Relaxed structures: Ia-3 Mg3P2(100) on P4mm BaTiO3(100)

1 cell of Mg3P2(100) on 9 of BaTiO3(100), with [010] along [010]; the film is strained by +1.2% and −0.3% in the plane and −0.4% along its normal. The learned potential PET-MAD placed the film on the substrate, for up to three pairs of terminations. DFT then relaxed up to 6 Å on each side of the interface, with the rest of the substrate held and the rest of the film rigid, and the same atoms of each slab alone.

The strained slab of Ia-3 Mg3P2(100) alone (96 Mg and 64 P atoms), relaxed in r2SCAN+rVV10:
160
Lattice="11.9285 0 0 0 12.1137 0 0 0 40.32" pbc="T T F"
Mg 10.615 6.918 7.106
Mg 5.14 0.322 7.167
P 3.521 10.915 8.018
P 9.027 5.521 8.107
P 0.228 8.235 8.329
P 6.158 2.042 8.49
Mg 8.061 3.604 9.351
Mg 1.701 10.007 9.585
Mg 7.661 6.752 9.704
Mg 4.764 9.65 9.717
Mg 4.231 0.504 9.806
Mg 1.686 6.792 9.756
Mg 10.626 9.56 9.786
Mg 10.62 6.415 10.013
Mg 4.908 3.444 10.206
Mg 7.392 0.766 10.302
P 3.224 8.23 11.101
P 9.146 2.208 11.168
P 0.503 5.233 11.225
P 6.413 5.162 11.158
P 9.079 8.202 11.194
P 11.921 11.11 11.156
P 3.189 2.127 11.307
P 5.92 11.19 11.311
Mg 1.61 0.482 12.425
Mg 10.728 3.769 12.417
Mg 4.715 6.549 12.426
Mg 7.616 9.824 12.519
Mg 10.402 0.552 12.633
Mg 7.554 3.389 12.741
Mg 4.778 0.89 12.831
Mg 1.925 3.726 12.763
Mg 1.545 6.938 12.787
Mg 10.835 9.483 12.794
Mg 7.884 6.598 12.88
Mg 4.408 9.748 12.886
P 0.209 2.134 13.913
P 6.169 8.192 13.916
P 9.156 4.879 14.195
P 3.189 5.446 14.197
P 9.156 10.935 14.197
P 3.187 11.505 14.194
P 6.171 2.133 14.476
P 0.209 8.19 14.479
Mg 7.918 0.567 15.548
Mg 4.426 3.7 15.546
Mg 1.95 9.764 15.547
Mg 1.557 0.867 15.629
Mg 10.788 3.403 15.627
Mg 10.393 6.616 15.55
Mg 4.814 6.919 15.628
Mg 7.527 9.46 15.627
Mg 4.734 0.489 15.946
Mg 7.606 3.776 15.944
Mg 1.644 6.549 15.948
Mg 10.705 9.834 15.947
P 3.189 2.134 17.177
P 9.152 2.134 17.178
P 5.891 5.161 17.175
P 11.855 5.16 17.178
P 3.191 8.191 17.178
P 9.156 8.193 17.179
P 0.489 11.22 17.178
P 6.453 11.22 17.177
Mg 10.699 0.493 18.409
Mg 1.645 3.776 18.411
Mg 7.607 6.549 18.405
Mg 4.739 9.834 18.407
Mg 7.517 0.865 18.727
Mg 4.824 3.402 18.726
Mg 10.784 6.916 18.727
Mg 1.563 9.462 18.727
Mg 1.95 0.566 18.808
Mg 10.387 3.701 18.811
Mg 4.431 6.616 18.806
Mg 7.916 9.765 18.808
P 0.205 2.135 19.879
P 6.173 8.19 19.876
P 3.192 4.878 20.16
P 9.151 5.448 20.157
P 3.192 10.936 20.158
P 9.153 11.503 20.16
P 6.173 2.134 20.443
P 0.207 8.19 20.439
Mg 4.429 0.559 21.514
Mg 7.914 3.707 21.51
Mg 1.954 6.624 21.511
Mg 10.39 9.757 21.509
Mg 10.778 0.862 21.591
Mg 1.563 3.403 21.59
Mg 7.521 6.924 21.593
Mg 4.824 9.46 21.591
Mg 7.608 0.492 21.912
Mg 4.741 3.777 21.91
Mg 10.698 6.546 21.909
Mg 1.642 9.832 21.907
P 3.192 2.136 23.142
P 9.155 2.134 23.142
P 0.489 5.163 23.14
P 6.454 5.163 23.141
P 3.188 8.191 23.142
P 9.153 8.191 23.14
P 5.891 11.217 23.141
P 11.855 11.218 23.139
Mg 1.643 0.492 24.368
Mg 10.703 3.777 24.371
Mg 4.734 6.55 24.372
Mg 7.609 9.833 24.374
Mg 4.819 0.859 24.691
Mg 7.528 3.405 24.69
Mg 1.552 6.922 24.69
Mg 10.788 9.459 24.689
Mg 10.396 0.559 24.769
Mg 1.952 3.708 24.772
Mg 7.915 6.623 24.771
Mg 4.423 9.758 24.774
P 0.209 2.134 25.84
P 6.169 8.192 25.843
P 9.156 4.879 26.121
P 3.189 5.446 26.123
P 9.156 10.935 26.123
P 3.187 11.505 26.12
P 6.171 2.133 26.402
P 0.209 8.19 26.406
Mg 7.878 0.544 27.411
Mg 4.463 3.722 27.412
Mg 1.525 0.837 27.501
Mg 10.819 3.433 27.496
Mg 10.352 6.642 27.648
Mg 4.785 6.923 27.573
Mg 7.558 9.458 27.571
Mg 1.988 9.742 27.647
Mg 4.705 0.507 27.849
Mg 7.635 3.762 27.843
Mg 1.597 6.592 27.856
Mg 10.746 9.791 27.858
P 9.164 2.114 29.125
P 3.177 2.157 29.131
P 5.937 5.095 29.078
P 11.843 5.089 29.122
P 3.179 8.087 29.108
P 9.162 8.294 29.11
P 0.499 11.289 29.127
P 6.409 11.285 29.078
Mg 2.012 4.292 30.093
Mg 7.385 6.867 30.089
Mg 4.954 9.516 30.082
Mg 10.328 12.104 30.092
Mg 7.547 0.801 30.555
Mg 1.561 0.859 30.556
Mg 10.773 3.414 30.553
Mg 4.789 3.479 30.563
Mg 4.388 6.778 30.927
Mg 7.951 9.618 30.918
P 6.17 8.198 31.788
P 3.496 4.827 32.135
P 8.832 11.571 32.133
P 0.195 2.129 32.304
Mg 10.558 0.572 33.165
Mg 1.834 3.614 33.158

The interface (45 Ba, 96 Mg, 135 O, 64 P and 45 Ti atoms), relaxed in r2SCAN+rVV10:
385
Lattice="11.9285 0 0 0 12.1137 0 0 0 60.48" pbc="T T F"
Ba 0.01 0.02 7.598
Ba 3.986 0.02 7.598
Ba 7.962 0.02 7.598
O 1.981 1.968 7.553
O 5.957 1.968 7.553
O 9.933 1.968 7.553
Ba 0.01 4.058 7.598
Ba 3.986 4.058 7.598
Ba 7.962 4.058 7.598
O 1.981 6.006 7.553
O 5.957 6.006 7.553
O 9.933 6.006 7.553
Ba 0.01 8.096 7.598
Ba 3.986 8.096 7.598
Ba 7.962 8.096 7.598
O 1.981 10.044 7.553
O 5.957 10.044 7.553
O 9.933 10.044 7.553
Ti 2.004 2.074 9.446
Ti 5.98 2.074 9.446
Ti 9.956 2.074 9.446
Ti 2.004 6.112 9.446
Ti 5.98 6.112 9.446
Ti 9.956 6.112 9.446
Ti 2.004 10.15 9.446
Ti 5.98 10.15 9.446
Ti 9.956 10.15 9.446
O 3.968 1.98 9.464
O 7.944 1.98 9.464
O 11.92 1.98 9.464
O 1.986 3.969 9.456
O 5.962 3.969 9.456
O 9.938 3.969 9.456
O 3.968 6.018 9.464
O 7.944 6.018 9.464
O 11.92 6.018 9.464
O 1.986 8.007 9.456
O 5.962 8.007 9.456
O 9.938 8.007 9.456
O 3.968 10.056 9.464
O 7.944 10.056 9.464
O 11.92 10.056 9.464
O 1.986 12.045 9.456
O 5.962 12.045 9.456
O 9.938 12.045 9.456
Ba 0.004 0.014 11.503
Ba 3.98 0.014 11.503
Ba 7.956 0.014 11.503
O 1.986 1.972 11.493
O 5.962 1.972 11.493
O 9.938 1.972 11.493
Ba 0.004 4.052 11.503
Ba 3.98 4.052 11.503
Ba 7.956 4.052 11.503
O 1.986 6.01 11.493
O 5.962 6.01 11.493
O 9.938 6.01 11.493
Ba 0.004 8.089 11.503
Ba 3.98 8.089 11.503
Ba 7.956 8.089 11.503
O 1.986 10.048 11.493
O 5.962 10.048 11.493
O 9.938 10.048 11.493
O 0 1.974 13.464
O 3.976 1.974 13.464
O 7.952 1.974 13.464
Ti 1.988 2.087 13.464
Ti 5.964 2.087 13.464
Ti 9.94 2.087 13.464
O 1.988 3.953 13.464
O 5.964 3.953 13.464
O 9.94 3.953 13.464
O 0 6.012 13.464
O 3.976 6.012 13.464
O 7.952 6.012 13.464
Ti 1.988 6.125 13.464
Ti 5.964 6.125 13.464
Ti 9.94 6.125 13.464
O 1.988 7.991 13.464
O 5.964 7.991 13.464
O 9.94 7.991 13.464
O 0 10.05 13.464
O 3.976 10.05 13.464
O 7.952 10.05 13.464
Ti 1.988 10.163 13.464
Ti 5.964 10.163 13.464
Ti 9.94 10.163 13.464
O 1.988 12.029 13.464
O 5.964 12.029 13.464
O 9.94 12.029 13.464
Ba 0 0.013 15.452
Ba 3.976 0.013 15.452
Ba 7.952 0.013 15.452
O 1.988 1.974 15.452
O 5.964 1.974 15.452
O 9.94 1.974 15.452
Ba 0 4.051 15.452
Ba 3.976 4.051 15.452
Ba 7.952 4.051 15.452
O 1.988 6.012 15.452
O 5.964 6.012 15.452
O 9.94 6.012 15.452
Ba 0 8.088 15.452
Ba 3.976 8.088 15.452
Ba 7.952 8.088 15.452
O 1.988 10.05 15.452
O 5.964 10.05 15.452
O 9.94 10.05 15.452
O 0 1.974 17.44
O 3.976 1.974 17.44
O 7.952 1.974 17.44
Ti 1.988 2.087 17.44
Ti 5.964 2.087 17.44
Ti 9.94 2.087 17.44
O 1.988 3.953 17.44
O 5.964 3.953 17.44
O 9.94 3.953 17.44
O 0 6.012 17.44
O 3.976 6.012 17.44
O 7.952 6.012 17.44
Ti 1.988 6.125 17.44
Ti 5.964 6.125 17.44
Ti 9.94 6.125 17.44
O 1.988 7.991 17.44
O 5.964 7.991 17.44
O 9.94 7.991 17.44
O 0 10.05 17.44
O 3.976 10.05 17.44
O 7.952 10.05 17.44
Ti 1.988 10.163 17.44
Ti 5.964 10.163 17.44
Ti 9.94 10.163 17.44
O 1.988 12.029 17.44
O 5.964 12.029 17.44
O 9.94 12.029 17.44
Ba 0 0.013 19.428
Ba 3.976 0.013 19.428
Ba 7.952 0.013 19.428
O 1.988 1.974 19.428
O 5.964 1.974 19.428
O 9.94 1.974 19.428
Ba 0 4.051 19.428
Ba 3.976 4.051 19.428
Ba 7.952 4.051 19.428
O 1.988 6.012 19.428
O 5.964 6.012 19.428
O 9.94 6.012 19.428
Ba 0 8.088 19.428
Ba 3.976 8.088 19.428
Ba 7.952 8.088 19.428
O 1.988 10.05 19.428
O 5.964 10.05 19.428
O 9.94 10.05 19.428
O 3.96 1.959 21.393
O 7.914 1.965 21.417
O 11.922 1.971 21.42
Ti 2.034 2.095 21.367
Ti 6.005 2.106 21.375
O 1.995 3.933 21.411
O 5.969 3.935 21.412
O 9.931 3.951 21.423
O 0.018 6.003 21.398
O 3.977 6.012 21.437
O 8.001 6.007 21.418
Ti 9.891 6.136 21.367
Ti 1.956 6.153 21.401
O 1.998 7.988 21.415
O 5.975 7.998 21.425
O 9.96 7.972 21.412
O 0.048 10.037 21.413
O 4.007 10.044 21.413
O 7.995 10.04 21.43
Ti 1.926 10.176 21.384
Ti 5.898 10.167 21.411
Ti 9.885 10.175 21.392
O 1.991 12.011 21.409
O 5.965 12.014 21.407
O 9.945 12.008 21.407
Ti 9.961 2.091 21.468
Ti 5.925 6.142 21.486
Ba 11.893 4.033 23.327
Ba 7.92 0.009 23.443
O 2.034 1.943 23.377
O 9.928 1.946 23.377
O 5.931 1.978 23.421
Ba 4.003 4.074 23.441
O 1.891 6.015 23.405
O 6.001 5.997 23.371
Ba 7.928 8.082 23.445
O 2.018 10.042 23.428
O 10.022 10.027 23.384
O 5.956 10.08 23.426
Ba 3.978 12.101 23.448
Ba 11.901 0.044 23.489
Ba 7.953 4.054 23.54
O 9.957 6.014 23.462
Ba 0.022 8.08 23.484
Ba 4 8.1 23.498
Ti 2.014 2.067 25.213
O 3.915 5.986 25.215
O 8.058 10.032 25.247
Ti 9.852 10.163 25.241
Ti 5.869 2.099 25.273
O 1.909 3.936 25.286
Ti 2.124 6.107 25.286
Ti 9.922 6.191 25.303
O 6.032 7.976 25.309
Ti 1.916 10.193 25.281
O 9.958 11.985 25.321
O 7.942 1.921 25.428
O 0.176 2.022 25.434
O 5.967 3.863 25.426
O 1.966 7.896 25.413
O 9.979 7.978 25.409
O 0.107 10.033 25.445
Ti 5.897 10.228 25.355
O 2.04 12.001 25.364
O 5.978 12.017 25.398
O 3.989 1.952 25.465
Ti 9.741 1.96 25.509
O 10.022 3.795 25.481
O 7.949 5.985 25.519
O 4.075 10.015 25.478
Ti 6.037 6.236 25.552
O 11.752 5.787 25.676
Mg 11.899 3.857 26.357
P 10.34 1.702 27.949
P 5.016 6.59 27.862
P 1.566 4.242 28.312
P 7.447 10.29 28.251
Mg 9.241 11.896 29.01
Mg 5.769 8.606 29.053
Mg 3.102 5.973 29.343
Mg 3.154 2.811 29.481
Mg 8.974 2.838 29.542
Mg 0.017 5.654 29.534
Mg 0.129 2.511 29.551
Mg 6.18 5.544 29.632
Mg 8.763 8.991 29.909
Mg 6.2 11.56 29.961
Mg 1.53 10.24 30.347
P 1.889 1.031 30.806
P 1.278 7.424 30.782
P 4.292 10.102 30.801
P 10.693 10.427 30.8
P 7.707 1.192 31.008
P 10.519 4.223 31.039
P 4.488 4.251 31.048
P 7.332 7.277 31.075
Mg 6.041 2.604 32.227
Mg 8.983 5.85 32.251
Mg 2.977 8.467 32.282
Mg 0.121 12.09 32.259
Mg 2.839 2.86 32.528
Mg 0.276 5.596 32.535
Mg 11.651 8.746 32.497
Mg 6.075 9.028 32.467
Mg 8.941 11.539 32.453
Mg 3.369 11.804 32.509
Mg 9.212 2.643 32.647
Mg 5.806 5.809 32.664
P 7.511 4.224 33.682
P 1.55 10.28 33.679
P 10.498 0.911 33.961
P 4.53 1.478 33.963
P 10.498 6.967 33.962
P 4.529 7.537 33.96
P 1.551 4.223 34.245
P 7.513 10.279 34.241
Mg 11.735 2.649 35.316
Mg 3.291 5.797 35.312
Mg 9.26 8.713 35.314
Mg 5.767 11.846 35.312
Mg 6.155 2.952 35.393
Mg 8.869 5.492 35.393
Mg 2.899 9.013 35.395
Mg 0.201 11.549 35.393
Mg 2.986 2.581 35.714
Mg 0.119 5.866 35.712
Mg 6.076 8.635 35.712
Mg 8.948 11.922 35.709
P 1.268 1.192 36.943
P 7.233 1.194 36.941
P 4.532 4.223 36.944
P 10.498 4.225 36.944
P 1.831 7.252 36.944
P 7.795 7.252 36.943
P 4.53 10.28 36.943
P 10.494 10.28 36.944
Mg 8.949 2.581 38.17
Mg 6.08 5.866 38.173
Mg 0.112 8.639 38.174
Mg 2.986 11.922 38.176
Mg 0.197 2.948 38.493
Mg 2.905 5.495 38.492
Mg 8.858 9.011 38.493
Mg 6.166 11.548 38.491
Mg 5.773 2.648 38.572
Mg 9.258 5.797 38.574
Mg 3.292 8.713 38.574
Mg 11.729 11.847 38.577
P 7.515 4.223 39.642
P 1.547 10.281 39.645
P 4.534 0.91 39.925
P 10.493 1.48 39.923
P 4.534 6.968 39.924
P 10.495 7.535 39.926
P 1.549 4.223 40.204
P 7.515 10.28 40.208
Mg 3.296 2.656 41.277
Mg 11.731 5.79 41.275
Mg 5.771 8.706 41.279
Mg 9.256 11.854 41.275
Mg 8.863 2.956 41.358
Mg 6.165 5.492 41.356
Mg 0.191 9.008 41.356
Mg 2.904 11.549 41.356
Mg 0.111 2.578 41.675
Mg 2.984 5.865 41.672
Mg 8.95 8.638 41.677
Mg 6.083 11.923 41.676
P 1.83 1.195 42.906
P 7.795 1.196 42.907
P 4.53 4.223 42.907
P 10.495 4.224 42.906
P 7.232 7.249 42.907
P 1.268 7.25 42.904
P 4.534 10.282 42.908
P 10.497 10.28 42.907
Mg 6.076 2.582 44.138
Mg 8.95 5.866 44.139
Mg 2.985 8.638 44.134
Mg 0.116 11.923 44.136
Mg 9.256 2.656 44.537
Mg 2.894 2.954 44.456
Mg 0.201 5.491 44.454
Mg 5.764 5.79 44.54
Mg 11.737 8.705 44.535
Mg 6.161 9.005 44.456
Mg 8.869 11.552 44.456
Mg 3.294 11.854 44.537
P 7.511 4.224 45.608
P 1.55 10.28 45.605
P 10.498 0.911 45.887
P 4.53 1.478 45.889
P 10.498 6.967 45.889
P 4.529 7.537 45.886
P 1.551 4.223 46.171
P 7.513 10.279 46.168
Mg 9.223 8.705 47.234
Mg 5.829 11.864 47.158
Mg 11.652 2.69 47.29
Mg 3.385 5.751 47.32
Mg 2.82 8.888 47.278
Mg 0.224 11.616 47.306
Mg 6.066 2.949 47.379
Mg 8.94 5.522 47.402
Mg 2.964 2.407 47.537
Mg 0.116 6.076 47.569
Mg 6.062 8.651 47.603
Mg 8.989 11.878 47.66
P 7.263 1.158 48.84
P 7.723 7.293 48.819
P 4.487 10.306 48.753
P 10.562 10.239 48.855
P 1.209 1.342 49.005
P 4.286 4.06 49.01
P 10.763 4.361 48.989
P 1.891 7.094 49.037
Mg 1.54 4.225 49.394
Mg 8.792 2.932 49.774
Mg 6.279 5.524 49.808
Mg 3.044 12.075 50.103
Mg 3.122 8.901 50.272
Mg 0.015 11.642 50.337
Mg 6.026 11.625 50.279
Mg 9.101 8.739 50.411
Mg 0.12 8.3 50.607
Mg 5.748 2.672 50.751
Mg 9.429 5.728 50.908
P 7.527 4.196 51.442
P 1.588 10.253 51.667
P 4.721 0.743 51.916
P 10.311 7.621 52.124
Mg 3.198 11.427 52.955

The strained slab of Ia-3 Mg3P2(100) alone (96 Mg and 64 P atoms), relaxed in r2SCAN+rVV10:
160
Lattice="11.9285 0 0 0 12.1137 0 0 0 40.32" pbc="T T F"
Mg 11.829 3.069 7.072
P 4.688 6.903 7.911
P 10.328 1.625 8.139
P 1.477 4.255 8.405
P 7.493 10.326 8.588
Mg 5.597 8.79 9.121
Mg 9.27 11.85 9.337
Mg 2.945 6.208 9.418
Mg 3.066 2.886 9.732
Mg 5.881 5.822 9.674
Mg 9.005 2.855 9.772
Mg 11.887 5.616 9.799
Mg 0.058 2.449 9.95
Mg 8.715 9.002 10.245
Mg 6.242 11.572 10.276
Mg 1.556 10.276 10.656
P 1.207 7.401 11.043
P 1.887 1.062 11.072
P 4.276 10.154 11.083
P 10.727 10.437 11.063
P 7.761 1.225 11.243
P 4.477 4.257 11.218
P 10.532 4.195 11.315
P 7.308 7.221 11.267
Mg 6.038 2.624 12.424
Mg 8.963 5.851 12.484
Mg 2.988 8.434 12.494
Mg 0.131 12.09 12.526
Mg 6.087 8.996 12.668
Mg 8.954 11.543 12.698
Mg 2.876 2.9 12.763
Mg 0.28 5.603 12.79
Mg 5.8 5.798 12.838
Mg 11.642 8.751 12.756
Mg 3.368 11.819 12.785
Mg 9.198 2.638 12.912
P 7.511 4.223 13.915
P 1.551 10.278 13.912
P 10.498 0.91 14.194
P 4.531 1.478 14.196
P 10.498 6.966 14.196
P 4.529 7.536 14.193
P 1.551 4.222 14.479
P 7.513 10.278 14.475
Mg 11.735 2.648 15.549
Mg 3.292 5.796 15.546
Mg 9.261 8.712 15.547
Mg 5.768 11.845 15.545
Mg 6.155 2.951 15.627
Mg 8.869 5.491 15.626
Mg 2.899 9.012 15.629
Mg 0.201 11.548 15.627
Mg 2.986 2.58 15.947
Mg 0.119 5.865 15.946
Mg 6.076 8.634 15.945
Mg 8.948 11.921 15.943
P 1.268 1.191 17.177
P 7.233 1.193 17.174
P 4.533 4.222 17.177
P 10.498 4.224 17.178
P 1.831 7.251 17.177
P 7.795 7.251 17.176
P 4.531 10.28 17.176
P 10.494 10.279 17.178
Mg 8.949 2.58 18.404
Mg 6.08 5.865 18.407
Mg 0.112 8.638 18.408
Mg 2.986 11.921 18.41
Mg 0.197 2.947 18.727
Mg 2.905 5.494 18.726
Mg 8.859 9.01 18.726
Mg 6.166 11.547 18.725
Mg 5.773 2.647 18.805
Mg 9.258 5.796 18.808
Mg 3.292 8.711 18.807
Mg 11.729 11.846 18.81
P 7.515 4.222 19.875
P 1.547 10.28 19.878
P 4.534 0.909 20.159
P 10.493 1.479 20.156
P 4.534 6.967 20.157
P 10.495 7.534 20.159
P 1.549 4.221 20.438
P 7.515 10.279 20.442
Mg 3.296 2.655 21.51
Mg 11.732 5.788 21.508
Mg 5.771 8.705 21.512
Mg 9.256 11.853 21.509
Mg 8.864 2.955 21.592
Mg 6.166 5.491 21.59
Mg 0.191 9.008 21.59
Mg 2.905 11.548 21.59
Mg 0.112 2.577 21.908
Mg 2.984 5.864 21.906
Mg 8.95 8.637 21.911
Mg 6.083 11.922 21.909
P 1.831 1.194 23.139
P 7.796 1.194 23.14
P 4.53 4.222 23.141
P 10.495 4.223 23.139
P 1.269 7.249 23.138
P 7.233 7.248 23.14
P 4.534 10.281 23.141
P 10.497 10.279 23.141
Mg 6.076 2.581 24.371
Mg 8.951 5.865 24.373
Mg 2.985 8.637 24.367
Mg 0.116 11.922 24.37
Mg 2.894 2.953 24.689
Mg 0.202 5.49 24.688
Mg 6.162 9.004 24.69
Mg 8.87 11.55 24.689
Mg 9.257 2.655 24.77
Mg 5.765 5.789 24.773
Mg 11.738 8.704 24.768
Mg 3.294 11.853 24.771
P 7.511 4.223 25.842
P 1.551 10.278 25.839
P 10.498 0.91 26.12
P 4.531 1.478 26.122
P 10.498 6.966 26.122
P 4.529 7.536 26.119
P 1.551 4.222 26.405
P 7.513 10.278 26.401
Mg 5.829 11.863 27.392
Mg 11.652 2.689 27.524
Mg 9.223 8.704 27.467
Mg 2.821 8.887 27.511
Mg 0.225 11.615 27.54
Mg 6.066 2.948 27.612
Mg 8.941 5.521 27.635
Mg 3.386 5.75 27.553
Mg 2.964 2.406 27.77
Mg 0.116 6.075 27.803
Mg 6.062 8.65 27.836
Mg 8.99 11.877 27.893
P 4.488 10.305 28.986
P 7.263 1.157 29.073
P 7.723 7.292 29.053
P 10.563 10.238 29.088
P 1.209 1.341 29.238
P 4.286 4.059 29.243
P 10.763 4.36 29.222
P 1.891 7.093 29.27
Mg 1.541 4.224 29.627
Mg 8.792 2.931 30.007
Mg 6.279 5.523 30.042
Mg 3.044 12.074 30.336
Mg 3.122 8.9 30.506
Mg 6.026 11.624 30.513
Mg 9.101 8.739 30.644
Mg 0.016 11.641 30.57
Mg 0.12 8.299 30.84
Mg 5.748 2.671 30.985
Mg 9.429 5.726 31.142
P 7.527 4.195 31.676
P 1.588 10.252 31.901
P 4.721 0.742 32.15
P 10.311 7.62 32.358
Mg 3.199 11.426 33.188
